Relaxed point defects in CdBe3Te4 (I-42m)

Each is one defect in a periodic cell, named by the atoms that it adds and removes. Nearby atoms may have rearranged, and its site needn't be the most stable one. Unless it was free, the lattice is the bulk crystal's, which may come from another functional.

One interstitial H atom (Be18Cd6HTe24, charge +1), loosely relaxed in r2SCAN:
49
Lattice="2.951 -8.8529 -5.8361 2.951 8.8529 -5.8361 8.8529 -2.951 5.8361" pbc="T T T"
Be 5.936 -2.917 -8.761
Be 8.941 -0.006 -8.664
Be 5.859 3.063 -8.678
Te 4.562 -4.512 -7.431
Te 7.247 -1.292 -7.403
Te 4.573 1.38 -7.41
Be 5.929 -5.839 -5.932
Cd 2.955 -2.9 -5.84
Cd 8.854 -2.924 -5.834
Be 5.911 0.048 -5.842
Be 11.797 0.031 -5.809
Cd 2.954 3.001 -5.84
H 3.609 -8.223 -4.757
Te 7.215 -4.547 -4.256
Te 4.578 -1.291 -4.28
Te 10.46 -1.3 -4.26
Te 7.236 1.375 -4.261
Te 4.573 4.605 -4.265
Te 13.112 -4.553 -4.225
Te 4.695 -7.077 -4.139
Be 2.966 0.062 -2.964
Be 8.868 -5.864 -2.919
Be 5.899 -2.895 -2.919
Be 11.79 -2.887 -2.911
Be 8.846 0.04 -2.921
Be 5.912 2.992 -2.927
Te 10.15 -10.086 -1.625
Te 10.19 -4.244 -1.577
Te 1.677 -1.614 -1.63
Te 7.518 -1.578 -1.581
Te 4.297 1.647 -1.595
Te 10.191 1.656 -1.578
Te 7.519 4.329 -1.577
Te 7.542 -7.459 -1.535
Te 4.302 -4.224 -1.542
Cd 11.432 5.57 -0.434
Cd 5.9 -5.858 0.033
Be 2.948 -2.913 0.023
Be 8.851 -2.911 -0.016
Cd 5.909 0.036 -0.013
Be 8.836 2.972 -0.012
Te 10.2 -7.484 1.56
Te 7.527 -4.237 1.572
Te 4.285 -1.564 1.565
Te 10.191 -1.573 1.554
Te 7.509 1.652 1.56
Be 8.852 -5.887 2.888
Be 5.882 -2.91 2.888
Be 8.878 0.053 2.876

One interstitial H atom (Be18Cd6HTe24, charge -1), loosely relaxed in r2SCAN:
49
Lattice="2.951 -8.8529 -5.8361 2.951 8.8529 -5.8361 8.8529 -2.951 5.8361" pbc="T T T"
Be 8.844 0.031 -8.653
Te 4.623 1.285 -7.45
Te 7.254 -1.286 -7.402
Te 4.554 -4.538 -7.182
Be 5.941 -5.922 -5.76
Cd 8.807 -2.881 -5.837
Be 11.773 -0.062 -5.814
Be 5.976 -0.005 -5.835
Cd 8.858 2.978 -5.798
Be 5.867 5.922 -5.813
Te 13.067 -4.531 -4.306
Te 4.557 4.504 -4.295
Te 4.578 -7.238 -4.234
Te 7.259 -4.545 -4.208
Te 4.588 -1.311 -4.222
Te 10.429 -1.33 -4.201
Te 7.239 1.362 -4.233
Be 2.359 5.247 -3.437
Be 2.961 -5.895 -2.918
Be 11.79 -2.951 -2.906
Be 5.9 -2.942 -2.875
Be 2.963 0.006 -2.875
Be 8.836 0.021 -2.88
Be 5.866 2.935 -2.907
Be 11.778 2.962 -2.892
Be 8.852 -5.872 -2.849
Be 8.789 5.925 -2.835
Te 10.093 -10.197 -1.559
Te 7.424 4.3 -1.587
Te 7.529 -7.486 -1.516
Te 4.274 -4.269 -1.541
Te 10.184 -4.254 -1.516
Te 1.585 -1.593 -1.538
Te 7.501 -1.59 -1.515
Te 4.284 1.613 -1.522
Te 10.151 1.648 -1.543
Cd 11.854 -0.064 -0.121
Cd 11.744 -11.727 -0.01
Be 8.837 -2.921 0.049
Be 8.745 3.03 -0.031
Cd 11.742 -5.838 0.119
Cd 5.889 -0.005 0.089
Te 10.153 -7.526 1.611
Te 7.497 -4.248 1.623
Te 4.241 -1.602 1.614
Te 10.252 -1.613 1.574
H 10.411 1.405 1.599
Te 7.479 1.689 1.577
Be 9.54 0.604 2.4

One interstitial H atom (Be18Cd6HTe24, atomic moments summing to 0.7 μB), loosely relaxed in r2SCAN:
49
Lattice="2.951 -8.8529 -5.8361 2.951 8.8529 -5.8361 8.8529 -2.951 5.8361" pbc="T T T"
Be 5.955 -2.908 -8.718
Be 5.87 2.944 -8.735
Te 4.675 -4.5 -7.365
Te 7.239 -1.259 -7.398
Te 4.519 1.358 -7.355
Be 5.902 -5.923 -5.805
Cd 8.821 -2.948 -5.828
Be 11.774 -0.089 -5.826
Be 5.861 0.013 -5.792
Cd 8.84 2.933 -5.827
Be 5.902 5.89 -5.815
Te 4.523 -7.248 -4.271
Te 7.245 -4.593 -4.243
Te 13.151 -4.549 -4.242
Te 4.571 -1.384 -4.245
Te 10.43 -1.357 -4.231
Te 7.22 1.329 -4.246
Te 4.608 4.566 -4.237
Be 5.898 -8.821 -2.924
Be 8.855 -5.918 -2.891
Be 5.908 -2.979 -2.897
Be 11.791 -2.953 -2.888
Be 2.956 -0.077 -2.871
Be 8.827 -0.018 -2.908
Be 5.885 2.937 -2.896
Be 8.812 5.923 -2.858
Te 10.115 -10.178 -1.607
Te 7.521 -7.533 -1.567
Te 4.281 -4.297 -1.569
Te 10.179 -4.31 -1.561
Te 7.509 -1.635 -1.552
Te 4.267 1.588 -1.564
Te 10.131 1.661 -1.639
Te 7.478 4.292 -1.585
Te 1.586 -1.657 -1.537
Cd 11.722 -11.765 -0.052
Cd 11.778 -5.936 0.017
Be 8.827 -2.994 0.01
Cd 5.911 -0.005 0.03
Be 8.82 3.005 0.001
Cd 11.672 0.095 0.102
H 10.358 1.236 1.376
Te 7.505 1.666 1.534
Te 10.162 -7.551 1.567
Te 7.479 -4.294 1.581
Te 10.209 -1.772 1.602
Te 4.273 -1.605 1.575
Be 9.59 0.522 2.27
Be 8.842 -5.91 2.897
